Relaxed point defects in HfSSe2 (P21/m)

Each is one defect in a periodic cell, named by the atoms that it adds and removes. Nearby atoms may have rearranged, and its site needn't be the most stable one. Unless it was free, the lattice is the bulk crystal's, which may come from another functional.

One interstitial Hf atom (Hf13S12Se24, charge -5, atomic moments summing to 0.7 μB), loosely relaxed in r2SCAN+rVV10:
49
Lattice="4.0031 0 9.2505 10.5045 0 0.0036 0 11.0134 0" pbc="T T T"
Hf 2.862 10.088 0.376
Se 4.571 0.826 1.616
Se 7.254 0.898 1.641
Se 9.74 0.914 1.601
Se 2.12 4.57 1.595
Se 4.545 4.615 1.611
Se 7.349 4.571 1.581
Se 9.797 4.592 1.611
Se 9.771 8.255 1.613
Se 4.56 8.409 1.611
Se 7.276 8.253 1.66
Se 1.791 0.914 1.83
Se 1.785 8.218 1.804
Hf 3.316 2.67 3.221
Hf 8.551 2.704 3.206
Hf 3.325 6.512 3.227
Hf 8.565 6.467 3.208
Hf 8.535 10.093 3.192
Hf 3.29 10.101 3.357
S 5.942 2.715 4.217
S 11.209 2.756 4.224
S 11.208 6.414 4.23
S 5.943 6.457 4.22
S 5.93 10.093 4.282
S 11.196 10.088 4.279
S 8.602 0.941 5.004
S 3.335 4.594 4.971
S 8.556 4.584 4.991
S 8.603 8.237 5.015
S 3.347 0.961 5.113
S 3.34 8.219 5.11
Hf 5.935 4.584 6.017
Hf 11.211 4.582 6.045
Hf 5.956 0.925 6.094
Hf 11.257 0.928 6.069
Hf 11.252 8.244 6.072
Hf 5.959 8.257 6.091
Se 7.619 10.107 7.197
Se 9.929 2.747 7.595
Se 4.668 2.78 7.613
Se 7.243 2.761 7.597
Se 12.5 2.791 7.614
Se 4.681 6.386 7.617
Se 7.238 6.415 7.616
Se 9.927 6.416 7.607
Se 12.491 6.396 7.622
Se 12.529 10.095 7.636
Se 10.125 10.104 7.659
Se 4.798 10.056 7.867

One interstitial Se atom (Hf12S12Se25, charge +2), loosely relaxed in r2SCAN+rVV10:
49
Lattice="4.0031 0 9.2505 10.5045 0 0.0036 0 11.0134 0" pbc="T T T"
Se 9.589 1.314 1.041
Se 9.601 7.859 1.046
Se 4.525 0.944 1.533
Se 4.522 8.248 1.532
Se 2.158 0.962 1.647
Se 2.133 4.582 1.635
Se 4.532 4.593 1.575
Se 9.781 4.587 1.592
Se 2.161 8.197 1.646
Se 7.366 4.6 1.653
Se 7.374 0.935 1.802
Se 7.376 8.263 1.792
Se 10.285 10.084 1.844
Hf 3.365 10.102 3.241
Hf 3.363 2.768 3.264
Hf 8.576 2.807 3.319
Hf 3.365 6.411 3.264
Hf 8.571 6.374 3.32
Hf 8.366 10.104 3.692
S 11.182 2.723 4.166
S 5.955 2.75 4.216
S 5.953 6.426 4.213
S 11.174 6.454 4.169
S 5.894 10.095 4.22
S 11.297 10.096 4.279
S 3.338 0.926 5.065
S 3.312 4.59 5.067
S 8.551 4.594 5.113
S 3.338 8.259 5.065
S 8.595 1.031 5.167
S 8.599 8.16 5.162
Hf 11.172 4.585 5.947
Hf 5.913 0.951 6.044
Hf 11.218 0.954 6.048
Hf 5.923 4.589 6.005
Hf 5.911 8.228 6.042
Hf 11.221 8.23 6.046
Se 12.401 2.826 7.607
Se 12.412 6.388 7.601
Se 7.146 10.103 7.64
Se 12.418 10.123 7.645
Se 4.731 2.766 7.672
Se 7.13 2.779 7.677
Se 10.004 2.762 7.694
Se 4.74 6.395 7.676
Se 7.138 6.421 7.668
Se 10.015 6.391 7.691
Se 4.745 10.086 7.674
Se 10.013 10.084 7.679

One interstitial Se atom (Hf12S12Se25, charge +4), loosely relaxed in r2SCAN+rVV10:
49
Lattice="4.0031 0 9.2505 10.5045 0 0.0036 0 11.0134 0" pbc="T T T"
Se 4.513 0.911 1.607
Se 7.397 0.946 1.595
Se 9.779 0.883 1.646
Se 2.148 1.038 1.566
Se 4.555 4.619 1.556
Se 7.384 4.621 1.637
Se 9.772 4.62 1.568
Se 2.194 8.104 1.643
Se 7.443 8.244 1.592
Se 4.566 8.303 1.642
Se 2.163 4.595 1.658
Se 9.829 8.269 1.776
Hf 8.585 2.806 3.243
Hf 3.401 2.898 3.322
Hf 3.418 6.358 3.347
Hf 8.596 6.377 3.328
Hf 3.337 10.09 3.276
Hf 8.574 10.11 3.31
S 11.2 2.862 4.075
S 5.975 2.82 4.157
S 5.984 6.384 4.186
S 11.221 6.405 4.202
S 5.925 10.1 4.205
S 11.253 10.083 4.218
S 3.272 0.98 4.996
S 8.574 0.943 5.076
S 8.584 4.576 5.106
S 3.304 8.24 5.073
S 8.569 8.296 5.125
S 3.368 4.6 5.15
Hf 11.167 1.091 5.771
Hf 5.949 1.041 5.887
Hf 5.928 8.177 5.93
Hf 11.18 4.591 6.011
Hf 11.204 8.196 6.004
Hf 5.976 4.597 6.056
Se 4.178 10.222 7.151
Se 12.401 2.57 7.587
Se 7.171 2.7 7.626
Se 7.165 6.406 7.645
Se 7.175 10.033 7.634
Se 10.245 10.293 7.634
Se 4.77 2.756 7.675
Se 10.025 2.803 7.657
Se 12.407 6.244 7.664
Se 4.763 6.502 7.7
Se 10.019 6.495 7.701
Se 12.394 9.505 8.133
Se 5.319 10.097 9.197

One interstitial Se atom (Hf12S12Se25, charge -2), loosely relaxed in r2SCAN+rVV10:
49
Lattice="4.0031 0 9.2505 10.5045 0 0.0036 0 11.0134 0" pbc="T T T"
Se 1.783 7.058 1.202
Se 1.851 9.448 1.182
Se 4.557 1.003 1.54
Se 7.373 0.968 1.635
Se 9.781 0.97 1.571
Se 4.564 4.615 1.567
Se 7.385 4.555 1.608
Se 9.797 4.729 1.597
Se 2.156 1.115 1.712
Se 2.169 4.357 1.663
Se 4.604 8.293 1.731
Se 7.222 8.295 1.652
Se 9.694 8.336 1.676
Hf 3.328 6.447 3.171
Hf 8.519 6.501 3.235
Hf 3.35 10.135 3.181
Hf 8.616 2.799 3.255
Hf 8.529 10.116 3.25
Hf 3.439 2.781 3.354
S 6.007 2.793 4.181
S 11.215 2.789 4.217
S 5.98 6.427 4.151
S 11.17 6.454 4.225
S 11.18 10.142 4.22
S 5.986 10.167 4.161
S 3.272 8.289 4.98
S 3.349 0.934 5.067
S 8.599 0.971 5.058
S 3.342 4.643 5.058
S 8.596 4.63 5.053
S 8.565 8.302 5.069
Hf 5.968 8.293 5.898
Hf 11.201 0.939 5.996
Hf 5.977 0.952 5.966
Hf 5.973 4.634 5.958
Hf 11.193 4.642 5.991
Hf 11.194 8.298 5.984
Se 4.705 6.454 7.464
Se 4.704 10.094 7.462
Se 4.769 2.767 7.643
Se 7.177 2.826 7.622
Se 12.427 2.823 7.633
Se 9.975 6.448 7.643
Se 7.133 6.495 7.591
Se 9.975 10.111 7.633
Se 7.149 10.158 7.588
Se 10.019 2.766 7.666
Se 12.393 6.489 7.666
Se 12.405 10.147 7.667

One interstitial Se atom (Hf12S12Se25, charge -4), loosely relaxed in r2SCAN+rVV10:
49
Lattice="4.0031 0 9.2505 10.5045 0 0.0036 0 11.0134 0" pbc="T T T"
Se 4.431 10.833 0.665
Se 7.478 0.853 1.594
Se 9.938 0.92 1.619
Se 7.286 4.516 1.622
Se 9.712 4.558 1.56
Se 1.989 4.679 1.553
Se 4.543 7.904 1.609
Se 7.366 8.241 1.579
Se 9.786 8.2 1.554
Se 2.178 8.341 1.558
Se 1.934 1.087 1.701
Se 4.389 4.531 1.671
Se 4.917 1.384 2.27
Hf 3.456 10.239 3.061
Hf 8.597 2.678 3.238
Hf 8.537 6.388 3.231
Hf 8.648 10.112 3.19
Hf 3.009 2.771 3.276
Hf 3.231 6.392 3.29
S 11.229 10.077 4.14
S 5.927 6.337 4.19
S 11.158 6.37 4.169
S 5.97 10.054 4.156
S 6.074 2.761 4.314
S 11.074 2.76 4.268
S 3.331 8.3 4.945
S 8.598 0.862 5.044
S 8.562 4.583 5.048
S 8.576 8.219 4.957
S 3.282 0.927 5.065
S 3.252 4.586 5.08
Hf 5.892 8.21 5.942
Hf 11.24 8.238 5.926
Hf 11.216 0.845 6.001
Hf 5.94 0.859 6.015
Hf 5.984 4.574 6.07
Hf 11.171 4.59 6.053
Se 7.207 9.971 7.41
Se 9.948 9.962 7.412
Se 4.714 2.706 7.646
Se 12.438 2.742 7.615
Se 4.653 6.386 7.603
Se 7.208 6.444 7.586
Se 9.93 6.405 7.606
Se 12.463 6.461 7.601
Se 4.654 10.037 7.575
Se 12.48 10.059 7.603
Se 7.204 2.69 7.659
Se 9.959 2.672 7.676

One interstitial Se atom (Hf12S12Se25, charge +1, atomic moments summing to 0.7 μB), relaxed in r2SCAN+rVV10:
49
Lattice="4.0031 0 9.2505 10.5045 0 0.0036 0 11.0134 0" pbc="T T T"
Se 9.583 1.534 1.12
Se 9.613 7.717 1.183
Se 10.215 10.159 1.425
Se 4.506 0.954 1.563
Se 2.154 4.566 1.595
Se 4.551 4.602 1.648
Se 7.409 4.594 1.619
Se 4.493 8.243 1.553
Se 2.129 0.923 1.666
Se 9.809 4.609 1.745
Se 2.115 8.222 1.673
Se 7.399 0.909 1.8
Se 7.393 8.294 1.79
Hf 3.343 2.759 3.281
Hf 3.338 6.417 3.279
Hf 3.349 10.094 3.261
Hf 8.558 2.797 3.355
Hf 8.552 6.392 3.357
Hf 8.596 10.092 3.532
S 11.18 2.719 4.194
S 5.945 2.759 4.216
S 5.942 6.417 4.214
S 11.182 6.442 4.205
S 5.963 10.096 4.196
S 11.223 10.081 4.277
S 3.328 0.913 5.068
S 3.306 4.589 5.074
S 8.544 4.594 5.144
S 3.33 8.263 5.072
S 8.6 0.971 5.153
S 8.6 8.205 5.161
Hf 5.938 0.931 6.003
Hf 11.203 0.927 6.042
Hf 5.932 4.587 6.017
Hf 11.168 4.581 5.97
Hf 5.937 8.244 6.006
Hf 11.206 8.237 6.051
Se 4.712 10.085 7.545
Se 12.408 2.815 7.579
Se 12.412 6.382 7.599
Se 4.746 2.746 7.667
Se 10.017 2.741 7.719
Se 7.143 2.768 7.664
Se 4.748 6.409 7.67
Se 7.144 6.427 7.661
Se 10.018 6.393 7.716
Se 7.107 10.108 7.693
Se 9.981 10.081 7.662
Se 12.38 10.114 7.712

One interstitial Se atom (Hf12S12Se25, charge +3, atomic moments summing to 0.7 μB), loosely relaxed in r2SCAN+rVV10:
49
Lattice="4.0031 0 9.2505 10.5045 0 0.0036 0 11.0134 0" pbc="T T T"
Se 4.562 4.604 1.541
Se 4.541 0.899 1.589
Se 7.4 0.929 1.627
Se 9.794 0.892 1.647
Se 9.778 4.607 1.59
Se 4.56 8.284 1.612
Se 7.429 8.286 1.612
Se 2.16 1.046 1.704
Se 2.161 4.603 1.652
Se 7.388 4.618 1.654
Se 2.177 8.13 1.709
Se 9.826 8.262 1.756
Hf 3.417 2.844 3.273
Hf 8.588 2.79 3.254
Hf 3.409 6.363 3.302
Hf 8.596 6.404 3.322
Hf 3.359 10.091 3.265
Hf 8.594 10.112 3.318
S 11.192 2.869 4.111
S 5.98 2.819 4.165
S 5.982 6.388 4.18
S 11.204 6.4 4.209
S 5.934 10.105 4.206
S 11.261 10.08 4.229
S 3.282 0.977 5.005
S 8.58 0.936 5.095
S 3.353 4.589 5.116
S 8.578 4.585 5.1
S 3.309 8.212 5.051
S 8.573 8.293 5.128
Hf 11.174 1.084 5.783
Hf 5.946 1.043 5.898
Hf 5.918 8.175 5.926
Hf 5.957 4.601 6.046
Hf 11.182 4.601 6.015
Hf 11.206 8.19 5.997
Se 4.185 10.208 7.085
Se 12.397 2.558 7.602
Se 7.161 2.707 7.633
Se 7.152 6.397 7.647
Se 7.16 10.045 7.606
Se 10.245 10.291 7.649
Se 4.762 2.77 7.675
Se 10.022 2.82 7.657
Se 12.403 6.234 7.687
Se 4.751 6.517 7.697
Se 10.015 6.519 7.709
Se 12.415 9.524 8.091
Se 5.298 10.096 9.12

One interstitial Se atom (Hf12S12Se25, charge -1, atomic moments summing to 0.7 μB), relaxed in r2SCAN+rVV10:
49
Lattice="4.0031 0 9.2505 10.5045 0 0.0036 0 11.0134 0" pbc="T T T"
Se 1.769 6.93 1.24
Se 1.984 9.291 1.179
Se 4.521 0.983 1.548
Se 7.377 0.984 1.632
Se 9.775 0.975 1.557
Se 2.174 4.298 1.647
Se 4.543 4.613 1.552
Se 7.39 4.582 1.613
Se 9.785 4.707 1.582
Se 7.269 8.334 1.626
Se 9.718 8.345 1.641
Se 4.567 8.354 1.704
Se 2.141 1.084 1.755
Hf 3.335 6.412 3.2
Hf 8.547 6.502 3.234
Hf 8.545 10.137 3.245
Hf 8.618 2.809 3.255
Hf 3.358 10.153 3.263
Hf 3.436 2.773 3.363
S 5.967 6.451 4.127
S 5.998 2.803 4.167
S 11.208 2.798 4.219
S 11.163 6.45 4.228
S 11.188 10.145 4.205
S 5.973 10.182 4.156
S 8.584 4.642 5.049
S 3.272 8.279 5
S 3.346 0.949 5.1
S 8.597 0.979 5.054
S 3.339 4.633 5.071
S 8.566 8.313 5.054
Hf 5.96 4.64 5.946
Hf 5.953 8.306 5.886
Hf 5.968 0.979 5.957
Hf 11.187 0.951 5.995
Hf 11.175 4.642 6
Hf 11.183 8.297 5.979
Se 4.709 6.472 7.465
Se 4.742 10.12 7.513
Se 7.151 10.172 7.541
Se 7.175 2.828 7.599
Se 12.416 2.807 7.621
Se 7.118 6.503 7.573
Se 9.968 6.47 7.649
Se 12.397 10.141 7.64
Se 4.777 2.793 7.657
Se 10.017 2.783 7.685
Se 12.372 6.483 7.666
Se 9.993 10.121 7.658

One interstitial Se atom (Hf12S12Se25, charge -3, atomic moments summing to 0.7 μB), loosely relaxed in r2SCAN+rVV10:
49
Lattice="4.0031 0 9.2505 10.5045 0 0.0036 0 11.0134 0" pbc="T T T"
Se 4.438 10.846 0.654
Se 7.484 0.876 1.594
Se 9.95 0.915 1.624
Se 7.289 4.537 1.63
Se 9.705 4.537 1.558
Se 1.995 4.703 1.57
Se 4.543 7.89 1.589
Se 9.788 8.172 1.557
Se 2.182 8.349 1.55
Se 7.372 8.26 1.579
Se 1.944 1.087 1.704
Se 4.387 4.528 1.661
Se 4.925 1.37 2.274
Hf 3.458 10.228 3.057
Hf 8.6 2.678 3.241
Hf 8.54 6.389 3.234
Hf 8.651 10.111 3.183
Hf 3.025 2.781 3.285
Hf 3.237 6.403 3.296
S 5.969 10.051 4.148
S 11.231 10.073 4.127
S 5.929 6.341 4.181
S 11.158 6.373 4.169
S 6.063 2.765 4.312
S 11.086 2.757 4.262
S 8.594 0.86 5.049
S 8.577 8.222 4.964
S 3.327 8.303 4.96
S 3.281 0.92 5.065
S 3.257 4.592 5.095
S 8.563 4.58 5.059
Hf 5.881 8.212 5.923
Hf 11.237 8.245 5.911
Hf 11.212 0.831 5.98
Hf 5.93 0.851 5.994
Hf 11.169 4.588 6.035
Hf 5.977 4.579 6.051
Se 7.19 9.96 7.404
Se 9.96 9.961 7.419
Se 4.735 2.704 7.646
Se 12.398 2.735 7.636
Se 4.675 6.392 7.616
Se 7.183 6.439 7.599
Se 9.945 6.405 7.609
Se 12.438 6.461 7.602
Se 4.674 10.048 7.595
Se 12.463 10.066 7.61
Se 7.16 2.683 7.684
Se 9.981 2.658 7.671

One interstitial S atom (Hf12S13Se24, charge +2), loosely relaxed in r2SCAN+rVV10:
49
Lattice="4.0031 0 9.2505 10.5045 0 0.0036 0 11.0134 0" pbc="T T T"
Se 9.303 8.24 0.338
Se 7.269 8.269 1.543
Se 4.513 0.916 1.611
Se 9.758 0.865 1.62
Se 4.511 4.604 1.62
Se 9.759 4.672 1.612
Se 4.506 8.257 1.632
Se 2.118 0.905 1.697
Se 7.357 0.9 1.697
Se 2.116 4.579 1.707
Se 7.36 4.613 1.696
Se 2.13 8.262 1.685
S 10.143 8.283 2.385
Hf 3.36 2.749 3.308
Hf 8.579 2.761 3.284
Hf 3.335 6.438 3.311
Hf 3.341 10.082 3.304
Hf 8.571 6.421 3.383
Hf 8.555 10.109 3.375
S 11.18 2.74 4.187
S 5.966 2.757 4.223
S 5.967 6.447 4.236
S 5.962 10.076 4.234
S 11.238 6.387 4.304
S 11.231 10.12 4.284
S 3.333 0.908 5.13
S 8.578 0.94 5.119
S 3.336 4.584 5.132
S 8.585 4.577 5.125
S 3.332 8.262 5.134
S 8.57 8.267 5.179
Hf 5.953 0.941 6.025
Hf 11.157 0.981 5.999
Hf 11.176 4.498 5.997
Hf 5.962 4.58 6.026
Hf 11.21 8.263 6.04
Hf 5.964 8.26 6.054
Se 12.399 2.742 7.663
Se 4.767 2.753 7.713
Se 7.158 2.751 7.678
Se 9.997 2.753 7.738
Se 4.791 6.408 7.709
Se 7.175 6.418 7.711
Se 10.049 6.43 7.734
Se 12.432 6.362 7.685
Se 4.793 10.1 7.742
Se 7.174 10.114 7.692
Se 10.046 10.085 7.75
Se 12.431 10.154 7.655

One interstitial S atom (Hf12S13Se24, charge +4), loosely relaxed in r2SCAN+rVV10:
49
Lattice="4.0031 0 9.2505 10.5045 0 0.0036 0 11.0134 0" pbc="T T T"
Se 9.268 8.177 0.344
Se 2.193 8.814 0.949
Se 9.811 0.84 1.604
Se 4.538 0.851 1.602
Se 2.147 1.12 1.649
Se 9.808 4.597 1.624
Se 7.409 0.928 1.674
Se 4.529 4.548 1.661
Se 7.412 4.639 1.701
Se 2.155 4.798 1.727
Se 4.271 8.099 1.716
Se 7.317 8.285 1.674
S 10.342 8.221 2.253
Hf 8.611 2.74 3.273
Hf 3.371 2.764 3.299
Hf 8.655 10.122 3.342
Hf 3.339 10.167 3.281
Hf 8.661 6.372 3.388
Hf 3.364 6.263 3.561
S 11.199 2.749 4.196
S 5.976 2.803 4.176
S 5.975 6.425 4.21
S 6.012 10.066 4.202
S 11.27 6.381 4.317
S 11.274 10.111 4.252
S 3.351 0.928 5.106
S 8.583 0.901 5.138
S 8.6 4.557 5.132
S 3.312 8.291 5.109
S 8.628 8.269 5.148
S 3.355 4.48 5.239
Hf 5.97 1.026 5.906
Hf 11.167 0.981 5.981
Hf 11.164 4.483 6.032
Hf 5.986 8.218 6.004
Hf 5.99 4.573 6.056
Hf 11.236 8.261 6.07
Se 4.79 10.184 7.5
Se 7.183 2.64 7.646
Se 12.403 2.675 7.665
Se 4.802 2.81 7.713
Se 7.176 6.316 7.72
Se 12.419 6.29 7.726
Se 4.789 6.502 7.679
Se 10.042 6.472 7.739
Se 10.04 10.108 7.722
Se 10.007 2.769 7.754
Se 12.408 10.116 7.759
Se 7.115 9.892 7.96

One interstitial S atom (Hf12S13Se24, charge -2), loosely relaxed in r2SCAN+rVV10:
49
Lattice="4.0031 0 9.2505 10.5045 0 0.0036 0 11.0134 0" pbc="T T T"
Se 1.85 1.832 1.281
S 1.805 10.604 1.304
Se 4.574 4.611 1.6
Se 9.783 4.585 1.636
Se 2.139 7.896 1.634
Se 4.5 8.244 1.596
Se 7.364 8.182 1.623
Se 9.764 8.308 1.64
Se 7.2 0.888 1.686
Se 9.69 0.939 1.718
Se 2.125 4.602 1.714
Se 7.34 4.57 1.65
Se 4.624 0.893 1.766
Hf 3.365 2.714 3.226
Hf 3.254 10.066 3.169
Hf 8.503 2.707 3.27
Hf 8.575 6.403 3.283
Hf 8.5 10.113 3.268
Hf 3.383 6.358 3.356
S 5.954 2.754 4.203
S 5.959 6.403 4.211
S 11.184 6.388 4.239
S 5.958 10.047 4.189
S 11.138 2.74 4.264
S 11.132 10.066 4.254
S 3.245 0.875 5.013
S 8.529 0.899 5.101
S 3.311 4.53 5.097
S 8.553 4.58 5.083
S 3.302 8.244 5.058
S 8.558 8.235 5.079
Hf 5.935 0.887 5.943
Hf 11.153 0.897 6.014
Hf 11.158 4.548 6.026
Hf 5.938 4.558 5.997
Hf 11.161 8.238 6.009
Hf 5.94 8.253 5.979
Se 4.68 2.706 7.535
Se 4.7 10.073 7.544
Se 7.121 2.743 7.623
Se 4.728 6.391 7.646
Se 7.136 6.425 7.639
Se 7.115 10.1 7.62
Se 9.941 2.717 7.679
Se 12.373 2.732 7.68
Se 9.976 6.384 7.687
Se 12.387 6.419 7.661
Se 9.956 10.054 7.686
Se 12.368 10.086 7.665

One interstitial S atom (Hf12S13Se24, charge +1, atomic moments summing to 0.7 μB), loosely relaxed in r2SCAN+rVV10:
49
Lattice="4.0031 0 9.2505 10.5045 0 0.0036 0 11.0134 0" pbc="T T T"
Se 9.348 8.223 0.402
Se 4.514 0.912 1.616
Se 9.765 0.856 1.621
Se 4.516 4.609 1.612
Se 9.768 4.668 1.628
Se 4.495 8.26 1.617
Se 7.294 8.252 1.594
Se 2.118 0.91 1.688
Se 7.366 0.909 1.696
Se 2.119 4.585 1.686
Se 7.372 4.595 1.703
Se 2.118 8.265 1.698
S 10.143 8.279 2.445
Hf 3.352 2.757 3.297
Hf 8.592 2.751 3.295
Hf 3.336 6.439 3.302
Hf 3.335 10.083 3.302
Hf 8.572 6.423 3.383
Hf 8.561 10.111 3.375
S 11.193 2.745 4.206
S 5.968 2.753 4.214
S 5.96 6.443 4.231
S 5.957 10.075 4.235
S 11.241 6.381 4.309
S 11.23 10.139 4.3
S 3.341 0.928 5.105
S 8.58 0.94 5.128
S 3.34 4.577 5.108
S 8.58 4.569 5.122
S 3.329 8.261 5.125
S 8.561 8.267 5.185
Hf 5.953 0.937 6.021
Hf 11.175 0.973 6.035
Hf 11.173 4.524 6.022
Hf 5.952 4.573 6.018
Hf 11.199 8.264 6.048
Hf 5.952 8.255 6.051
Se 12.415 6.351 7.624
Se 12.433 10.163 7.604
Se 4.765 2.758 7.712
Se 7.16 2.753 7.668
Se 12.406 2.751 7.678
Se 4.768 6.396 7.688
Se 7.158 6.404 7.693
Se 10.025 6.424 7.725
Se 4.782 10.123 7.713
Se 7.172 10.11 7.667
Se 10 2.756 7.757
Se 10.042 10.103 7.756

One interstitial S atom (Hf12S13Se24, charge +3, atomic moments summing to 0.7 μB), loosely relaxed in r2SCAN+rVV10:
49
Lattice="4.0031 0 9.2505 10.5045 0 0.0036 0 11.0134 0" pbc="T T T"
Se 9.318 8.144 0.386
Se 2.173 8.809 1.005
Se 4.54 0.84 1.598
Se 9.819 0.835 1.609
Se 2.15 1.125 1.633
Se 9.82 4.595 1.627
Se 7.421 0.94 1.681
Se 4.535 4.541 1.663
Se 7.425 4.645 1.695
Se 2.161 4.797 1.716
Se 4.279 8.104 1.717
Se 7.349 8.288 1.711
S 10.345 8.229 2.298
Hf 3.367 2.754 3.299
Hf 8.625 2.751 3.281
Hf 8.672 10.126 3.347
Hf 3.334 10.173 3.287
Hf 8.672 6.377 3.382
Hf 3.363 6.257 3.555
S 11.211 2.747 4.226
S 5.981 2.786 4.18
S 5.97 6.421 4.21
S 6.008 10.063 4.2
S 11.275 6.37 4.319
S 11.267 10.132 4.258
S 3.366 0.934 5.1
S 8.586 0.912 5.132
S 8.593 4.561 5.13
S 3.304 8.291 5.094
S 8.62 8.267 5.148
S 3.364 4.468 5.216
Hf 5.978 1 5.915
Hf 11.174 0.955 6.038
Hf 5.985 4.566 6.046
Hf 5.968 8.221 6.001
Hf 11.152 4.513 6.061
Hf 11.211 8.265 6.066
Se 4.764 10.176 7.503
Se 7.189 2.651 7.634
Se 12.41 6.299 7.637
Se 12.411 2.7 7.671
Se 4.803 2.795 7.708
Se 7.17 6.328 7.693
Se 4.775 6.479 7.666
Se 10.024 6.475 7.747
Se 10.006 10.116 7.711
Se 12.387 10.13 7.676
Se 10.009 2.77 7.773
Se 7.096 9.899 7.93

One interstitial S atom (Hf12S13Se24, charge -1, atomic moments summing to 0.7 μB), relaxed in r2SCAN+rVV10:
49
Lattice="4.0031 0 9.2505 10.5045 0 0.0036 0 11.0134 0" pbc="T T T"
Se 1.933 1.667 1.277
S 1.8 10.459 1.309
Se 4.503 4.62 1.584
Se 9.745 4.617 1.59
Se 2.154 7.83 1.606
Se 7.373 8.178 1.615
Se 4.499 8.251 1.601
Se 9.763 8.316 1.629
Se 7.241 0.91 1.656
Se 4.565 0.959 1.721
Se 9.708 0.975 1.678
Se 7.341 4.567 1.659
Se 2.11 4.561 1.76
Hf 3.25 10.034 3.203
Hf 3.35 2.726 3.309
Hf 8.519 2.732 3.274
Hf 8.578 6.417 3.286
Hf 8.523 10.11 3.262
Hf 3.381 6.362 3.375
S 11.157 2.744 4.243
S 5.944 2.766 4.201
S 5.957 6.407 4.197
S 11.18 6.398 4.238
S 5.945 10.062 4.169
S 11.13 10.068 4.244
S 3.246 0.859 5.037
S 8.536 0.909 5.088
S 3.313 4.542 5.129
S 8.562 4.587 5.087
S 3.298 8.242 5.076
S 8.552 8.252 5.079
Hf 5.928 0.895 5.937
Hf 11.153 0.894 6.011
Hf 5.936 4.584 5.994
Hf 11.157 4.56 6.027
Hf 11.152 8.247 6.016
Hf 5.932 8.251 5.972
Se 4.7 10.076 7.539
Se 4.711 2.721 7.572
Se 7.118 2.764 7.605
Se 7.139 6.43 7.632
Se 7.103 10.104 7.609
Se 9.961 2.721 7.689
Se 12.366 2.735 7.675
Se 4.739 6.402 7.67
Se 9.983 6.399 7.702
Se 12.384 6.418 7.653
Se 9.953 10.072 7.685
Se 12.354 10.086 7.676

Hf in place of one Se atom (Hf13S12Se23, charge +2), loosely relaxed in r2SCAN+rVV10:
48
Lattice="4.0031 0 9.2505 10.5045 0 0.0036 0 11.0134 0" pbc="T T T"
Hf 1.691 0.946 0.05
Se 9.784 4.623 1.546
Se 9.787 8.261 1.548
Se 3.81 0.918 1.595
Se 2.116 4.467 1.625
Se 4.511 4.572 1.623
Se 7.393 4.562 1.619
Se 2.121 8.328 1.643
Se 4.521 8.292 1.635
Se 7.395 8.256 1.628
Se 7.313 0.913 1.715
Se 10.321 0.927 1.66
Hf 8.66 2.684 3.131
Hf 8.661 10.168 3.138
Hf 3.311 6.42 3.246
Hf 8.611 6.425 3.252
Hf 3.323 2.826 3.409
Hf 3.326 10.017 3.409
S 5.956 6.423 4.137
S 5.929 2.726 4.175
S 11.257 2.752 4.204
S 11.211 6.42 4.195
S 5.928 10.119 4.181
S 11.262 10.1 4.202
S 8.623 0.925 5.03
S 8.569 4.537 5.016
S 8.571 8.314 5.019
S 3.313 0.918 5.129
S 3.356 4.659 5.122
S 3.354 8.184 5.123
Hf 5.915 0.916 5.911
Hf 5.977 4.635 5.899
Hf 5.977 8.213 5.906
Hf 11.184 0.918 6.015
Hf 11.173 4.59 6.009
Hf 11.173 8.256 6.007
Se 7.2 6.396 7.553
Se 12.401 6.378 7.62
Se 4.81 6.46 7.64
Se 4.624 10.134 7.643
Se 9.935 10.173 7.62
Se 7.149 2.702 7.674
Se 12.371 2.692 7.689
Se 4.653 2.813 7.682
Se 9.966 2.812 7.677
Se 10.01 6.478 7.691
Se 12.336 10.019 7.741
Se 7.12 10.075 7.724

Hf in place of one Se atom (Hf13S12Se23, charge +4), relaxed in r2SCAN+rVV10:
48
Lattice="4.0031 0 9.2505 10.5045 0 0.0036 0 11.0134 0" pbc="T T T"
Se 7.721 0.901 1.448
Se 3.649 0.921 1.605
Se 2.104 4.488 1.609
Se 4.503 4.572 1.619
Se 7.393 4.566 1.633
Se 9.789 4.623 1.572
Se 7.397 8.247 1.645
Se 2.112 8.312 1.634
Se 4.513 8.29 1.622
Se 9.792 8.269 1.568
Se 10.083 0.934 1.698
Hf 8.66 2.794 3.245
Hf 3.297 6.419 3.235
Hf 8.614 6.422 3.25
Hf 8.672 10.053 3.256
Hf 3.304 2.904 3.429
Hf 3.322 9.942 3.431
S 5.945 2.77 4.133
S 5.954 6.425 4.127
S 5.957 10.065 4.131
S 11.237 2.77 4.201
S 11.206 6.417 4.207
S 11.255 10.08 4.2
S 8.599 0.925 5.02
S 3.329 0.919 5.074
S 8.561 4.58 5.079
S 3.349 4.683 5.144
S 3.351 8.157 5.145
S 8.571 8.264 5.082
Hf 5.924 0.907 5.781
Hf 5.967 4.681 5.904
Hf 5.983 8.17 5.915
Hf 11.186 0.914 5.989
Hf 11.171 4.606 6.038
Hf 11.174 8.233 6.03
Se 7.158 2.604 7.603
Se 12.398 2.641 7.619
Se 7.187 6.344 7.598
Se 4.604 10.2 7.598
Se 9.935 10.231 7.619
Se 4.649 2.873 7.728
Se 12.395 6.343 7.664
Se 4.795 6.51 7.66
Se 10.008 6.516 7.728
Se 12.33 9.975 7.746
Se 7.111 10.068 7.721
Se 9.999 2.862 7.766
Hf 5.748 0.953 9.209
